Relaxed structures: Si0.125Ge0.875/In0.0625Al0.0625Ga0.875As on GaAs(110)

Each layer is strained to the substrate's lattice, and an alloy is one quasirandom cell.

A superlattice of the two layers (Al2As32Ga28Ge56In2Si8), relaxed in r2SCAN:
128
Lattice="7.9917 0 0 0 11.302 0 0 0 31.976" pbc="T T T"
Si 7.98 0.037 1.044
Ge 5.998 4.261 0.959
Ge 4.012 5.701 1.04
Ge 7.974 5.71 1.027
Ge 1.957 9.947 0.962
Ge 6.037 9.92 0.994
Ge 4.009 11.297 1.019
Ge 1.993 4.344 1.076
Si 0.009 1.475 2.942
Ge 3.986 1.502 2.957
Ge 1.963 2.904 3.04
Ge 6.028 2.869 2.973
Ge 0.001 7.166 2.989
Ge 3.994 7.173 2.987
Ge 1.993 8.594 3.004
Ge 5.997 8.564 3.016
Ge 0.031 0.084 4.923
Ge 3.965 0.064 4.946
Ge 3.966 5.694 4.948
Si 1.99 4.3 4.99
Ge 6.002 4.304 4.957
Ge 0.031 5.699 4.951
Si 1.993 9.981 4.962
Ge 5.998 9.994 4.978
Ge 3.986 1.5 6.931
Ge 1.993 2.924 6.949
Ge 6 2.893 6.949
Ge 0.009 7.148 6.926
Ge 3.987 7.154 6.93
Ge 1.989 8.593 6.926
Ge 0.011 1.477 6.954
Ge 6.002 8.564 6.954
Si 0.005 0.109 8.94
Ge 3.992 0.086 8.924
Ge 5.999 4.317 8.941
Ge 0.005 5.741 8.925
Ge 3.992 5.735 8.926
Ge 1.966 10.004 8.94
Ge 6.027 10.003 8.943
Ge 1.995 4.321 8.95
Si 0.009 1.472 10.876
Ge 3.988 1.495 10.917
Ge 1.965 2.895 10.943
Ge 6.027 2.867 10.924
Ge 0.008 7.15 10.918
Ge 3.989 7.159 10.906
Ge 1.993 8.586 10.946
Ge 5.999 8.559 10.926
Ge 0.029 0.092 12.85
Ge 3.968 0.063 12.898
Si 1.992 4.321 12.886
Ge 6 4.32 12.902
Ge 0.029 5.715 12.896
Ge 3.967 5.707 12.874
Si 1.991 9.989 12.901
Ge 6.001 9.989 12.904
Ge 1.995 2.877 14.805
Ge 1.996 8.527 14.824
Ge 5.995 8.492 14.841
Ge 0.016 1.441 14.896
Ge 3.983 1.45 14.908
Ge 5.999 2.84 14.851
Ge 0.011 7.094 14.913
Ge 3.984 7.09 14.896
Ga 3.993 5.63 16.849
As 1.998 4.193 16.868
As 5.994 4.195 16.903
Ga 0.003 5.628 16.856
As 2.004 9.846 16.903
As 5.987 9.859 16.884
Al 0.006 11.27 16.873
Ga 3.99 11.295 16.858
Ga 1.999 2.739 18.843
As 3.998 1.328 18.914
As 7.989 1.328 18.909
Ga 5.992 2.746 18.897
As 4.005 6.99 18.885
As 7.982 6.995 18.885
Ga 2.001 8.387 18.889
Ga 5.991 8.396 18.854
As 1.996 4.247 20.757
As 5.993 4.163 20.899
Ga 4.012 5.604 20.89
Ga 7.973 5.607 20.889
As 1.998 9.804 20.894
As 5.994 9.772 20.868
Ga 4.012 11.195 20.896
Ga 7.976 11.197 20.897
As 4.082 1.247 22.915
As 7.9 1.244 22.923
Ga 5.992 2.742 22.902
In 1.995 2.755 22.868
As 0.001 6.98 22.917
As 3.994 6.978 22.919
Ga 1.999 8.397 22.906
Ga 5.992 8.391 22.899
As 5.994 4.152 24.913
Ga 4.011 5.592 24.944
Ga 7.975 5.594 24.94
As 1.995 9.806 24.915
As 5.996 9.784 24.922
Ga 4.009 11.197 24.942
As 1.996 4.229 24.99
Al 7.978 11.203 24.953
As 3.996 1.332 26.932
Ga 5.994 2.749 26.924
Ga 1.998 2.752 26.922
As 4.008 6.999 26.942
As 7.979 7.002 26.934
Ga 1.999 8.396 26.92
Ga 5.992 8.395 26.916
As 0.001 1.329 26.955
As 1.998 4.227 28.849
As 5.994 4.148 28.932
Ga 4.012 5.593 28.943
Ga 7.975 5.586 28.925
As 2.002 9.795 28.929
As 5.993 9.772 28.916
Ga 4.012 11.189 28.916
Ga 7.979 11.182 28.946
As 4.083 1.285 30.92
As 3.998 7.035 30.949
As 7.991 7.022 30.926
As 7.904 1.263 30.98
In 1.996 2.806 31.007
Ga 5.995 2.795 30.984
Ga 1.99 8.465 30.994
Ga 6.003 8.47 30.998
